Relaxed surfaces of Mg2Cu (Fddd)

Miller indices refer to the conventional cell with roughly a = 5.2 Å, b = 9.0 Å, c = 18.1 Å. A slab's termination, or an adsorbate's site, needn't be the most stable one. Unless it was free, the lattice is the bulk crystal's, which may come from another functional.

A (101) slab (16 Cu and 32 Mg atoms), relaxed in RPBE:
48
Lattice="9.1517 0 0 0 9.6535 0 0 0 23.3133" pbc="T T F"
Cu 8.1 0.327 7.388
Cu 1.051 5.154 7.388
Mg 3.337 1.055 7.495
Mg 5.815 5.881 7.495
Mg 0.448 2.527 7.716
Mg 6.426 2.473 7.689
Mg 2.725 7.299 7.689
Mg 8.704 7.354 7.716
Mg 3.422 4.037 8.168
Mg 5.73 8.863 8.168
Cu 7.985 4.67 8.453
Cu 1.167 9.497 8.453
Cu 5.7 4.263 9.709
Cu 3.451 9.09 9.709
Mg 8.007 0.196 10.019
Mg 1.144 5.022 10.019
Mg 4.966 1.694 10.337
Mg 4.185 6.521 10.337
Mg 1.888 1.695 10.376
Mg 7.263 6.522 10.376
Mg 7.998 3.173 10.799
Mg 1.154 8 10.799
Cu 3.445 3.937 10.991
Cu 5.707 8.764 10.991
Cu 1.131 3.502 12.322
Cu 8.021 8.329 12.322
Mg 5.73 4.266 12.514
Mg 3.422 9.093 12.514
Mg 6.464 0.917 12.937
Mg 2.687 5.744 12.937
Mg 0.39 0.919 12.976
Mg 8.761 5.746 12.976
Mg 3.432 2.417 13.294
Mg 5.72 7.244 13.294
Cu 8.027 3.176 13.604
Cu 1.124 8.003 13.604
Cu 5.743 2.769 14.86
Cu 3.409 7.596 14.86
Mg 1.154 3.403 15.146
Mg 7.998 8.23 15.146
Mg 1.85 0.14 15.625
Mg 5.024 0.085 15.598
Mg 4.128 4.912 15.598
Mg 7.301 4.967 15.625
Mg 7.913 1.558 15.818
Mg 1.239 6.385 15.818
Cu 3.525 2.286 15.926
Cu 5.627 7.112 15.926

A (101) slab with H added as an adsorbate (16 Cu, 1 H and 32 Mg atoms), relaxed in RPBE with the first 24 atoms held:
49
Lattice="9.1517 0 0 0 9.6535 0 0 0 23.3133" pbc="T T F"
Cu 8.1 0.327 6.138
Cu 1.051 5.154 6.138
Mg 3.337 1.055 6.245
Mg 5.815 5.881 6.245
Mg 6.426 2.473 6.439
Mg 2.725 7.299 6.439
Mg 0.448 2.527 6.466
Mg 8.704 7.354 6.466
Mg 3.422 4.037 6.918
Mg 5.73 8.863 6.918
Cu 7.985 4.67 7.203
Cu 1.167 9.497 7.203
Cu 5.7 4.263 8.459
Cu 3.451 9.09 8.459
Mg 8.007 0.196 8.769
Mg 1.144 5.022 8.769
Mg 1.888 1.695 9.126
Mg 4.966 1.694 9.087
Mg 4.185 6.521 9.087
Mg 7.263 6.522 9.126
Mg 7.998 3.173 9.549
Mg 1.154 8 9.549
Cu 3.445 3.937 9.741
Cu 5.707 8.764 9.741
Cu 1.126 3.505 11.06
Cu 8.029 8.334 11.093
Mg 5.728 4.273 11.245
Mg 3.429 9.111 11.28
Mg 0.401 0.93 11.734
Mg 6.465 0.907 11.696
Mg 2.679 5.732 11.667
Mg 8.767 5.757 11.719
Mg 5.724 7.244 12.032
Mg 3.429 2.437 12.051
Cu 8.018 3.183 12.338
Cu 1.135 8.01 12.369
Cu 5.748 2.767 13.585
Cu 3.412 7.542 13.576
Mg 1.158 3.429 13.863
Mg 7.984 8.234 13.913
Mg 4.113 4.861 14.325
Mg 1.83 0.095 14.402
Mg 5.031 0.06 14.37
Mg 7.303 4.944 14.387
Mg 7.91 1.592 14.579
Mg 1.24 6.407 14.598
Cu 3.549 2.237 14.711
Cu 5.613 7.076 14.657
H 3.388 0.8 15.491

A (101) slab with H added as an adsorbate (16 Cu, 1 H and 32 Mg atoms), relaxed in RPBE with the first 24 atoms held:
49
Lattice="9.1517 0 0 0 9.6535 0 0 0 23.3133" pbc="T T F"
Cu 8.1 0.327 6.138
Cu 1.051 5.154 6.138
Mg 3.337 1.055 6.245
Mg 5.815 5.881 6.245
Mg 6.426 2.473 6.439
Mg 2.725 7.299 6.439
Mg 0.448 2.527 6.466
Mg 8.704 7.354 6.466
Mg 3.422 4.037 6.918
Mg 5.73 8.863 6.918
Cu 7.985 4.67 7.203
Cu 1.167 9.497 7.203
Cu 5.7 4.263 8.459
Cu 3.451 9.09 8.459
Mg 8.007 0.196 8.769
Mg 1.144 5.022 8.769
Mg 1.888 1.695 9.126
Mg 4.966 1.694 9.087
Mg 4.185 6.521 9.087
Mg 7.263 6.522 9.126
Mg 7.998 3.173 9.549
Mg 1.154 8 9.549
Cu 3.445 3.937 9.741
Cu 5.707 8.764 9.741
Cu 1.125 3.499 11.073
Cu 8.034 8.322 11.095
Mg 5.726 4.276 11.264
Mg 3.414 9.101 11.258
Mg 0.397 0.927 11.717
Mg 6.467 0.915 11.68
Mg 8.749 5.743 11.734
Mg 2.672 5.751 11.656
Mg 3.423 2.421 12.042
Mg 5.714 7.259 12.013
Cu 8.02 3.169 12.355
Cu 1.137 7.995 12.378
Cu 5.729 2.758 13.608
Cu 3.454 7.576 13.61
Mg 1.141 3.41 13.896
Mg 7.992 8.242 13.903
Mg 5.015 0.078 14.323
Mg 4.089 4.886 14.289
Mg 1.845 0.109 14.401
Mg 7.297 4.888 14.383
Mg 7.9 1.567 14.593
Mg 1.292 6.387 14.57
Cu 3.51 2.265 14.674
Cu 5.625 7.087 14.676
H 7.063 6.691 15.306

A (101) slab with H added as an adsorbate (16 Cu, 1 H and 32 Mg atoms), relaxed in RPBE with the first 24 atoms held:
49
Lattice="9.1517 0 0 0 9.6535 0 0 0 23.3133" pbc="T T F"
Cu 8.1 0.327 6.138
Cu 1.051 5.154 6.138
Mg 3.337 1.055 6.245
Mg 5.815 5.881 6.245
Mg 6.426 2.473 6.439
Mg 2.725 7.299 6.439
Mg 0.448 2.527 6.466
Mg 8.704 7.354 6.466
Mg 3.422 4.037 6.918
Mg 5.73 8.863 6.918
Cu 7.985 4.67 7.203
Cu 1.167 9.497 7.203
Cu 5.7 4.263 8.459
Cu 3.451 9.09 8.459
Mg 8.007 0.196 8.769
Mg 1.144 5.022 8.769
Mg 1.888 1.695 9.126
Mg 4.966 1.694 9.087
Mg 4.185 6.521 9.087
Mg 7.263 6.522 9.126
Mg 7.998 3.173 9.549
Mg 1.154 8 9.549
Cu 3.445 3.937 9.741
Cu 5.707 8.764 9.741
Cu 1.14 3.501 11.108
Cu 8.025 8.328 11.059
Mg 5.74 4.268 11.251
Mg 3.425 9.092 11.278
Mg 0.407 0.902 11.724
Mg 6.482 0.912 11.674
Mg 2.696 5.736 11.702
Mg 8.761 5.749 11.683
Mg 3.453 2.427 12.043
Mg 5.727 7.249 12.035
Cu 8.046 3.167 12.343
Cu 1.14 7.973 12.381
Cu 5.797 2.766 13.604
Cu 3.461 7.567 13.635
Mg 1.162 3.411 13.939
Mg 8.022 8.24 13.863
Mg 5.053 0.066 14.323
Mg 4.227 4.908 14.296
Mg 1.884 0.118 14.401
Mg 7.421 4.925 14.433
Mg 7.926 1.538 14.569
Mg 1.308 6.43 14.608
Cu 3.568 2.279 14.656
Cu 5.714 7.088 14.673
H 0.315 4.857 15.131

A (013) slab (16 Cu and 32 Mg atoms), relaxed in RPBE:
48
Lattice="5.3383 0 0 0 16.5684 0 0 0 23.3342" pbc="T T F"
Cu 0.751 1.08 7.359
Cu 4.587 9.364 7.359
Mg 3.365 5.104 7.479
Mg 1.974 13.388 7.479
Mg 3.416 1.679 7.615
Mg 1.922 9.963 7.615
Mg 0.634 7.065 7.743
Mg 4.705 15.349 7.743
Mg 0.688 3.694 8.173
Mg 4.65 11.978 8.173
Cu 3.24 7.596 8.456
Cu 2.098 15.88 8.456
Cu 1.938 5.634 9.733
Cu 3.4 13.919 9.733
Mg 0.71 1.213 10.005
Mg 4.629 9.497 10.005
Mg 3.337 3.29 10.348
Mg 2.002 11.574 10.348
Mg 4.621 6.111 10.357
Mg 0.717 14.395 10.357
Mg 1.96 8.206 10.803
Mg 3.379 16.49 10.803
Cu 0.658 3.772 11.019
Cu 4.68 12.056 11.019
Cu 4.68 1.841 12.316
Cu 0.658 10.125 12.316
Mg 1.96 5.691 12.531
Mg 3.379 13.975 12.531
Mg 2.002 2.323 12.986
Mg 4.621 7.786 12.977
Mg 3.337 10.607 12.986
Mg 0.717 16.07 12.977
Mg 4.629 4.4 13.329
Mg 0.71 12.685 13.329
Cu 1.938 8.263 13.601
Cu 3.4 16.547 13.601
Cu 3.24 6.302 14.878
Cu 2.098 14.586 14.878
Mg 4.65 1.919 15.161
Mg 0.688 10.204 15.161
Mg 0.634 6.833 15.591
Mg 4.705 15.117 15.591
Mg 1.922 3.934 15.719
Mg 3.416 12.219 15.719
Mg 1.974 0.509 15.855
Mg 3.365 8.794 15.855
Cu 4.587 4.533 15.975
Cu 0.751 12.817 15.975

A (013) slab with H added as an adsorbate (32 Cu, 1 H and 64 Mg atoms), relaxed in RPBE with the first 48 atoms held:
97
Lattice="10.6765 0 0 0 16.5684 0 0 0 23.3342" pbc="T T F"
Cu 0.751 1.08 6.109
Cu 6.089 1.08 6.109
Cu 4.587 9.364 6.109
Cu 9.926 9.364 6.109
Mg 3.365 5.104 6.229
Mg 8.703 5.104 6.229
Mg 1.974 13.388 6.229
Mg 7.312 13.388 6.229
Mg 3.416 1.679 6.365
Mg 8.754 1.679 6.365
Mg 1.922 9.963 6.365
Mg 7.261 9.963 6.365
Mg 0.634 7.065 6.493
Mg 5.972 7.065 6.493
Mg 4.705 15.349 6.493
Mg 10.043 15.349 6.493
Mg 0.688 3.694 6.923
Mg 6.026 3.694 6.923
Mg 4.65 11.978 6.923
Mg 9.988 11.978 6.923
Cu 3.24 7.596 7.206
Cu 8.578 7.596 7.206
Cu 2.098 15.88 7.206
Cu 7.437 15.88 7.206
Cu 1.938 5.634 8.483
Cu 7.276 5.634 8.483
Cu 3.4 13.919 8.483
Cu 8.738 13.919 8.483
Mg 0.71 1.213 8.755
Mg 6.048 1.213 8.755
Mg 4.629 9.497 8.755
Mg 9.967 9.497 8.755
Mg 3.337 3.29 9.098
Mg 8.675 3.29 9.098
Mg 4.621 6.111 9.107
Mg 9.959 6.111 9.107
Mg 2.002 11.574 9.098
Mg 7.34 11.574 9.098
Mg 0.717 14.395 9.107
Mg 6.055 14.395 9.107
Mg 1.96 8.206 9.553
Mg 7.298 8.206 9.553
Mg 3.379 16.49 9.553
Mg 8.717 16.49 9.553
Cu 0.658 3.772 9.769
Cu 5.997 3.772 9.769
Cu 4.68 12.056 9.769
Cu 10.018 12.056 9.769
Cu 4.669 1.846 11.078
Cu 10.009 1.843 11.062
Cu 0.67 10.127 11.085
Cu 6.01 10.137 11.07
Mg 1.953 5.68 11.306
Mg 7.302 5.689 11.275
Mg 3.383 13.979 11.296
Mg 8.722 13.98 11.29
Mg 7.331 2.316 11.734
Mg 4.654 7.801 11.718
Mg 9.987 7.782 11.746
Mg 3.344 10.609 11.746
Mg 8.688 10.61 11.743
Mg 0.715 16.072 11.74
Mg 6.053 16.066 11.735
Mg 1.993 2.337 11.756
Mg 4.646 4.399 12.077
Mg 9.96 4.391 12.099
Mg 0.71 12.687 12.094
Mg 6.053 12.692 12.08
Cu 7.302 8.267 12.342
Cu 1.966 8.253 12.374
Cu 3.398 16.558 12.354
Cu 8.741 16.558 12.355
Cu 3.305 6.315 13.588
Cu 8.599 6.307 13.596
Cu 2.098 14.593 13.634
Cu 7.442 14.583 13.628
Mg 4.668 1.911 13.926
Mg 9.985 1.933 13.925
Mg 0.708 10.197 13.939
Mg 6.05 10.199 13.914
Mg 6.009 6.844 14.331
Mg 4.704 15.126 14.343
Mg 10.043 15.125 14.346
Mg 0.664 6.869 14.382
Mg 1.986 3.926 14.499
Mg 7.351 3.947 14.466
Mg 3.42 12.221 14.477
Mg 8.762 12.216 14.482
Mg 1.967 0.522 14.612
Mg 7.314 0.503 14.614
Mg 3.412 8.796 14.614
Mg 8.727 8.792 14.606
Cu 4.646 4.536 14.71
Cu 0.761 12.824 14.743
Cu 6.098 12.818 14.729
Cu 9.999 4.594 14.788
H 0.69 5.142 15.534

A (013) slab with H added as an adsorbate (32 Cu, 1 H and 64 Mg atoms), relaxed in RPBE with the first 48 atoms held:
97
Lattice="10.6765 0 0 0 16.5684 0 0 0 23.3342" pbc="T T F"
Cu 0.751 1.08 6.109
Cu 6.089 1.08 6.109
Cu 4.587 9.364 6.109
Cu 9.926 9.364 6.109
Mg 3.365 5.104 6.229
Mg 8.703 5.104 6.229
Mg 1.974 13.388 6.229
Mg 7.312 13.388 6.229
Mg 3.416 1.679 6.365
Mg 8.754 1.679 6.365
Mg 1.922 9.963 6.365
Mg 7.261 9.963 6.365
Mg 0.634 7.065 6.493
Mg 5.972 7.065 6.493
Mg 4.705 15.349 6.493
Mg 10.043 15.349 6.493
Mg 0.688 3.694 6.923
Mg 6.026 3.694 6.923
Mg 4.65 11.978 6.923
Mg 9.988 11.978 6.923
Cu 3.24 7.596 7.206
Cu 8.578 7.596 7.206
Cu 2.098 15.88 7.206
Cu 7.437 15.88 7.206
Cu 1.938 5.634 8.483
Cu 7.276 5.634 8.483
Cu 3.4 13.919 8.483
Cu 8.738 13.919 8.483
Mg 0.71 1.213 8.755
Mg 6.048 1.213 8.755
Mg 4.629 9.497 8.755
Mg 9.967 9.497 8.755
Mg 3.337 3.29 9.098
Mg 8.675 3.29 9.098
Mg 4.621 6.111 9.107
Mg 9.959 6.111 9.107
Mg 2.002 11.574 9.098
Mg 7.34 11.574 9.098
Mg 0.717 14.395 9.107
Mg 6.055 14.395 9.107
Mg 1.96 8.206 9.553
Mg 7.298 8.206 9.553
Mg 3.379 16.49 9.553
Mg 8.717 16.49 9.553
Cu 0.658 3.772 9.769
Cu 5.997 3.772 9.769
Cu 4.68 12.056 9.769
Cu 10.018 12.056 9.769
Cu 10.013 1.845 11.069
Cu 4.673 1.854 11.077
Cu 0.665 10.119 11.104
Cu 6.013 10.134 11.078
Mg 1.958 5.692 11.292
Mg 7.284 5.681 11.269
Mg 3.377 13.977 11.295
Mg 8.723 13.98 11.293
Mg 1.995 2.337 11.75
Mg 7.335 2.327 11.74
Mg 4.649 7.783 11.734
Mg 9.972 7.765 11.703
Mg 3.349 10.608 11.736
Mg 0.711 16.074 11.734
Mg 6.044 16.073 11.735
Mg 8.689 10.604 11.754
Mg 4.62 4.411 12.091
Mg 9.953 4.395 12.069
Mg 0.711 12.681 12.092
Mg 6.049 12.699 12.081
Cu 1.959 8.268 12.348
Cu 7.307 8.258 12.363
Cu 3.39 16.56 12.353
Cu 8.733 16.559 12.352
Cu 3.223 6.325 13.648
Cu 8.559 6.281 13.581
Cu 2.088 14.593 13.628
Cu 7.427 14.602 13.626
Mg 4.644 1.918 13.924
Mg 9.983 1.926 13.926
Mg 6.079 10.222 13.919
Mg 0.695 10.188 13.969
Mg 5.988 6.828 14.348
Mg 4.689 15.133 14.343
Mg 10.035 15.143 14.349
Mg 0.618 6.899 14.369
Mg 7.262 3.928 14.477
Mg 1.913 3.962 14.485
Mg 3.399 12.222 14.482
Mg 8.736 12.263 14.455
Mg 1.958 0.514 14.615
Mg 7.299 0.518 14.613
Mg 3.45 8.818 14.575
Mg 8.704 8.771 14.611
Cu 4.577 4.544 14.736
Cu 9.921 4.567 14.715
Cu 0.741 12.826 14.729
Cu 6.076 12.839 14.731
H 10.556 8.751 15.164

A (013) slab with H added as an adsorbate (32 Cu, 1 H and 64 Mg atoms), relaxed in RPBE with the first 48 atoms held:
97
Lattice="10.6765 0 0 0 16.5684 0 0 0 23.3342" pbc="T T F"
Cu 0.751 1.08 6.109
Cu 6.089 1.08 6.109
Cu 4.587 9.364 6.109
Cu 9.926 9.364 6.109
Mg 3.365 5.104 6.229
Mg 8.703 5.104 6.229
Mg 1.974 13.388 6.229
Mg 7.312 13.388 6.229
Mg 3.416 1.679 6.365
Mg 8.754 1.679 6.365
Mg 1.922 9.963 6.365
Mg 7.261 9.963 6.365
Mg 0.634 7.065 6.493
Mg 5.972 7.065 6.493
Mg 4.705 15.349 6.493
Mg 10.043 15.349 6.493
Mg 0.688 3.694 6.923
Mg 6.026 3.694 6.923
Mg 4.65 11.978 6.923
Mg 9.988 11.978 6.923
Cu 3.24 7.596 7.206
Cu 8.578 7.596 7.206
Cu 2.098 15.88 7.206
Cu 7.437 15.88 7.206
Cu 1.938 5.634 8.483
Cu 7.276 5.634 8.483
Cu 3.4 13.919 8.483
Cu 8.738 13.919 8.483
Mg 0.71 1.213 8.755
Mg 6.048 1.213 8.755
Mg 4.629 9.497 8.755
Mg 9.967 9.497 8.755
Mg 3.337 3.29 9.098
Mg 8.675 3.29 9.098
Mg 4.621 6.111 9.107
Mg 9.959 6.111 9.107
Mg 2.002 11.574 9.098
Mg 7.34 11.574 9.098
Mg 0.717 14.395 9.107
Mg 6.055 14.395 9.107
Mg 1.96 8.206 9.553
Mg 7.298 8.206 9.553
Mg 3.379 16.49 9.553
Mg 8.717 16.49 9.553
Cu 0.658 3.772 9.769
Cu 5.997 3.772 9.769
Cu 4.68 12.056 9.769
Cu 10.018 12.056 9.769
Cu 4.676 1.837 11.088
Cu 10.027 1.843 11.079
Cu 0.654 10.126 11.066
Cu 6 10.129 11.074
Mg 1.967 5.688 11.289
Mg 7.304 5.685 11.288
Mg 3.371 13.972 11.304
Mg 8.718 13.976 11.276
Mg 2.008 2.33 11.739
Mg 7.347 2.326 11.74
Mg 4.629 7.785 11.735
Mg 9.971 7.782 11.738
Mg 3.334 10.601 11.727
Mg 8.672 10.6 11.74
Mg 6.074 16.076 11.72
Mg 0.737 16.062 11.759
Mg 4.634 4.403 12.089
Mg 9.975 4.404 12.085
Mg 0.698 12.686 12.099
Mg 6.047 12.687 12.083
Cu 1.945 8.26 12.35
Cu 7.284 8.256 12.349
Cu 8.752 16.551 12.345
Cu 3.415 16.537 12.388
Cu 3.252 6.303 13.629
Cu 8.586 6.295 13.625
Cu 7.464 14.583 13.618
Cu 2.148 14.627 13.707
Mg 4.686 1.915 13.93
Mg 9.99 1.921 13.918
Mg 0.701 10.201 13.922
Mg 6.059 10.186 13.924
Mg 0.649 6.845 14.347
Mg 5.988 6.837 14.344
Mg 4.781 15.133 14.332
Mg 10.042 15.123 14.335
Mg 3.489 12.155 14.436
Mg 1.937 3.946 14.473
Mg 7.278 3.93 14.481
Mg 8.833 12.214 14.481
Mg 7.335 0.508 14.618
Mg 1.976 0.588 14.605
Mg 3.388 8.793 14.605
Mg 8.73 8.782 14.608
Cu 4.598 4.538 14.737
Cu 9.936 4.542 14.737
Cu 6.156 12.803 14.719
Cu 0.816 12.82 14.758
H 2.238 13.71 15.148

A (011) slab (12 Cu and 24 Mg atoms), relaxed in RPBE:
36
Lattice="5.3383 0 0 0 10.3443 0 0 0 25.2598" pbc="T T F"
Mg 0.669 4.184 7.195
Mg 2 9.356 7.195
Mg 3.394 2.062 7.646
Cu 3.375 4.779 7.64
Mg 4.613 7.234 7.646
Cu 4.633 9.951 7.64
Mg 0.672 1.373 9.183
Mg 1.997 6.545 9.183
Cu 2.02 3.73 9.525
Cu 0.649 8.902 9.525
Mg 4.704 4.474 9.932
Mg 3.303 9.646 9.932
Mg 3.35 2.077 11.263
Mg 4.658 7.249 11.263
Cu 0.677 2.774 11.605
Cu 1.992 7.946 11.605
Mg 0.653 0.009 11.923
Mg 2.016 5.182 11.923
Mg 4.685 4.486 13.336
Mg 3.322 9.658 13.336
Cu 4.661 1.721 13.655
Cu 3.347 6.893 13.655
Mg 1.989 2.418 13.997
Mg 0.68 7.59 13.997
Mg 0.634 0.022 15.328
Mg 2.035 5.194 15.328
Cu 3.318 0.765 15.734
Cu 4.689 5.937 15.734
Mg 4.667 3.122 16.076
Mg 3.341 8.294 16.076
Mg 1.944 2.433 17.614
Cu 0.705 4.888 17.62
Mg 0.725 7.605 17.614
Cu 1.964 10.061 17.62
Mg 4.669 0.311 18.065
Mg 3.339 5.483 18.065

A (011) slab with H added as an adsorbate (24 Cu, 1 H and 48 Mg atoms), relaxed in RPBE with the first 36 atoms held:
73
Lattice="-10.6765 0 0 -5.3383 -10.3443 0 0 0 25.2598" pbc="T T F"
Mg -10.007 -6.16 5.945
Mg -4.669 -6.16 5.945
Mg -8.677 -0.988 5.945
Mg -3.339 -0.988 5.945
Mg -12.62 -8.282 6.396
Mg -7.282 -8.282 6.396
Cu -12.64 -5.565 6.39
Cu -7.302 -5.565 6.39
Mg -11.402 -3.11 6.396
Mg -6.064 -3.11 6.396
Cu -6.044 -0.393 6.39
Cu -0.705 -0.393 6.39
Mg -10.005 -8.971 7.933
Mg -4.667 -8.971 7.933
Mg -8.679 -3.799 7.933
Mg -3.341 -3.799 7.933
Cu -13.995 -6.614 8.275
Cu -8.656 -6.614 8.275
Cu -10.027 -1.442 8.275
Cu -4.689 -1.442 8.275
Mg -11.31 -5.871 8.682
Mg -5.972 -5.871 8.682
Mg -7.374 -0.698 8.682
Mg -2.035 -0.698 8.682
Mg -12.665 -8.267 10.013
Mg -7.327 -8.267 10.013
Mg -11.357 -3.095 10.013
Mg -6.019 -3.095 10.013
Cu -9.999 -7.57 10.355
Cu -4.661 -7.57 10.355
Cu -8.685 -2.398 10.355
Cu -3.347 -2.398 10.355
Mg -15.362 -10.335 10.673
Mg -10.024 -10.335 10.673
Mg -8.66 -5.163 10.673
Mg -3.322 -5.163 10.673
Mg -11.336 -5.877 12.086
Mg -5.995 -5.871 12.088
Mg -7.353 -0.697 12.098
Mg -2.015 -0.693 12.072
Cu -11.346 -8.652 12.431
Cu -6.014 -8.63 12.388
Cu -7.336 -3.457 12.396
Cu -1.995 -3.454 12.403
Mg -8.695 -7.943 12.739
Mg -4.662 -2.753 12.747
Mg -14.03 -7.952 12.752
Mg -9.998 -2.754 12.753
Mg -15.405 -10.32 14.125
Mg -8.652 -5.16 14.068
Mg -3.317 -5.161 14.07
Mg -9.982 -10.332 14.18
Cu -12.701 -9.604 14.485
Cu -7.341 -9.582 14.45
Cu -11.338 -4.418 14.472
Cu -5.993 -4.415 14.474
Mg -11.391 -7.229 14.826
Mg -6.026 -7.241 14.83
Mg -7.346 -2.07 14.828
Mg -2.003 -2.04 14.815
Mg -14.094 -7.943 16.349
Mg -8.752 -7.927 16.279
Mg -9.963 -2.766 16.33
Mg -4.611 -2.747 16.323
Cu -9.985 -5.482 16.356
Cu -4.641 -5.475 16.363
Cu -8.726 -0.314 16.387
Cu -3.302 -0.287 16.536
Mg -11.362 -10.053 16.822
Mg -12.684 -4.876 16.81
Mg -7.344 -4.891 16.804
Mg -6.038 -10.09 16.9
H -7.724 -10.341 17.866

A (011) slab with H added as an adsorbate (24 Cu, 1 H and 48 Mg atoms), relaxed in RPBE with the first 36 atoms held:
73
Lattice="-10.6765 0 0 -5.3383 -10.3443 0 0 0 25.2598" pbc="T T F"
Mg -10.007 -6.16 5.945
Mg -4.669 -6.16 5.945
Mg -8.677 -0.988 5.945
Mg -3.339 -0.988 5.945
Mg -12.62 -8.282 6.396
Mg -7.282 -8.282 6.396
Cu -12.64 -5.565 6.39
Cu -7.302 -5.565 6.39
Mg -11.402 -3.11 6.396
Mg -6.064 -3.11 6.396
Cu -6.044 -0.393 6.39
Cu -0.705 -0.393 6.39
Mg -10.005 -8.971 7.933
Mg -4.667 -8.971 7.933
Mg -8.679 -3.799 7.933
Mg -3.341 -3.799 7.933
Cu -13.995 -6.614 8.275
Cu -8.656 -6.614 8.275
Cu -10.027 -1.442 8.275
Cu -4.689 -1.442 8.275
Mg -11.31 -5.871 8.682
Mg -5.972 -5.871 8.682
Mg -7.374 -0.698 8.682
Mg -2.035 -0.698 8.682
Mg -12.665 -8.267 10.013
Mg -7.327 -8.267 10.013
Mg -11.357 -3.095 10.013
Mg -6.019 -3.095 10.013
Cu -9.999 -7.57 10.355
Cu -4.661 -7.57 10.355
Cu -8.685 -2.398 10.355
Cu -3.347 -2.398 10.355
Mg -15.362 -10.335 10.673
Mg -10.024 -10.335 10.673
Mg -8.66 -5.163 10.673
Mg -3.322 -5.163 10.673
Mg -11.33 -5.865 12.078
Mg -5.991 -5.869 12.086
Mg -7.351 -0.696 12.074
Mg -2.011 -0.698 12.079
Cu -11.353 -8.621 12.384
Cu -6.029 -8.646 12.431
Cu -7.327 -3.461 12.401
Cu -1.989 -3.461 12.398
Mg -8.69 -7.929 12.742
Mg -9.989 -2.767 12.749
Mg -4.651 -2.773 12.748
Mg -14.028 -7.949 12.752
Mg -10.042 -10.333 14.026
Mg -15.372 -10.339 14.085
Mg -8.639 -5.16 14.08
Mg -3.299 -5.169 14.077
Cu -12.682 -9.603 14.468
Cu -7.392 -9.609 14.519
Cu -11.323 -4.424 14.473
Cu -5.982 -4.419 14.483
Mg -11.353 -7.23 14.814
Mg -6.003 -7.236 14.825
Mg -7.315 -2.056 14.814
Mg -1.972 -2.065 14.809
Mg -14.068 -7.934 16.342
Mg -8.71 -7.89 16.299
Mg -9.941 -2.758 16.334
Mg -4.586 -2.788 16.304
Cu -9.97 -5.471 16.368
Cu -4.627 -5.484 16.376
Cu -8.695 -0.309 16.374
Cu -3.383 -0.308 16.379
Mg -5.99 -10.051 16.819
Mg -11.371 -9.963 16.775
Mg -12.664 -4.891 16.81
Mg -7.327 -4.872 16.815
H -4.498 -0.906 17.413
